Relaxed crystal structures

Mg11Hg4In3 (Fm-3m), relaxed in r2SCAN:
{"group": "Fm-3m", "cell": {"a": 14.988}, "sites": [["Mg", "4a", 0, 0, 0], ["Mg", "4b", 0.5, 0.5, 0.5], ["Mg", "32f", 0.3675, 0.3675, 0.3675], ["Mg", "48h", 0, 0.154, 0.154], ["In", "24e", 0.2916, 0, 0], ["Hg", "32f", 0.1795, 0.1795, 0.1795]]}
